Relaxed crystal structures

Co3Pd5 (P4/mmm), relaxed in r2SCAN+rVV10:
{"group": "P4/mmm", "cell": {"a": 2.676, "c": 15.007}, "sites": [["Co", "1a", 0, 0, 0], ["Co", "2h", 0.5, 0.5, 0.3769], ["Pd", "1b", 0, 0, 0.5], ["Pd", "2g", 0, 0, 0.2581], ["Pd", "2h", 0.5, 0.5, 0.1194]]}

Co3Pd5 (Cmmm), relaxed in r2SCAN+rVV10:
{"group": "Cmmm", "cell": {"a": 7.745, "b": 7.614, "c": 3.674}, "sites": [["Co", "2a", 0, 0, 0], ["Co", "4h", 0.2468, 0, 0.5], ["Pd", "2b", 0.5, 0, 0], ["Pd", "4e", 0.25, 0.25, 0], ["Pd", "4j", 0, 0.238, 0.5]]}

Ru5Rh7 (Cmmm), relaxed in r2SCAN+rVV10:
{"group": "Cmmm", "cell": {"a": 5.348, "b": 16.057, "c": 3.775}, "sites": [["Ru", "2a", 0, 0, 0], ["Ru", "4f", 0.25, 0.25, 0.5], ["Ru", "4i", 0, 0.1669, 0], ["Rh", "2b", 0.5, 0, 0], ["Rh", "4i", 0, 0.3298, 0], ["Rh", "8q", 0.2457, 0.0834, 0.5]]}

Ru5Rh7 (Amm2), relaxed in r2SCAN+rVV10:
{"group": "Amm2", "cell": {"a": 8.585, "b": 8.081, "c": 4.669}, "sites": [["Ru", "2a", 0, 0, 0], ["Rh", "4d", 0, 0.3341, -0.0028], ["Rh", "2b", 0.5, 0, -0.0004], ["Ru", "4e", 0.5, 0.3341, -0.0029], ["Ru", "4c", 0.2519, 0, 0.3322], ["Rh", "8f", 0.2517, 0.3331, 0.3311]]}

W2B (I4/mcm), relaxed in r2SCAN+rVV10:
{"group": "I4/mcm", "cell": {"a": 5.55, "c": 4.748}, "sites": [["W", "8h", 0.1698, 0.6698, 0], ["B", "4a", 0, 0, 0.25]]}

Rh3Pd2 (R-3m), relaxed in r2SCAN+rVV10:
{"group": "R-3m", "cell": {"a": 2.707, "c": 33.139}, "sites": [["Rh", "3a", 0, 0, 0], ["Rh", "6c", 0, 0, 0.3977], ["Pd", "6c", 0, 0, 0.2013]]}

Pd (Fm-3m), relaxed in r2SCAN+rVV10:
{"group": "Fm-3m", "cell": {"a": 3.894}, "sites": [["Pd", "4a", 0, 0, 0]]}
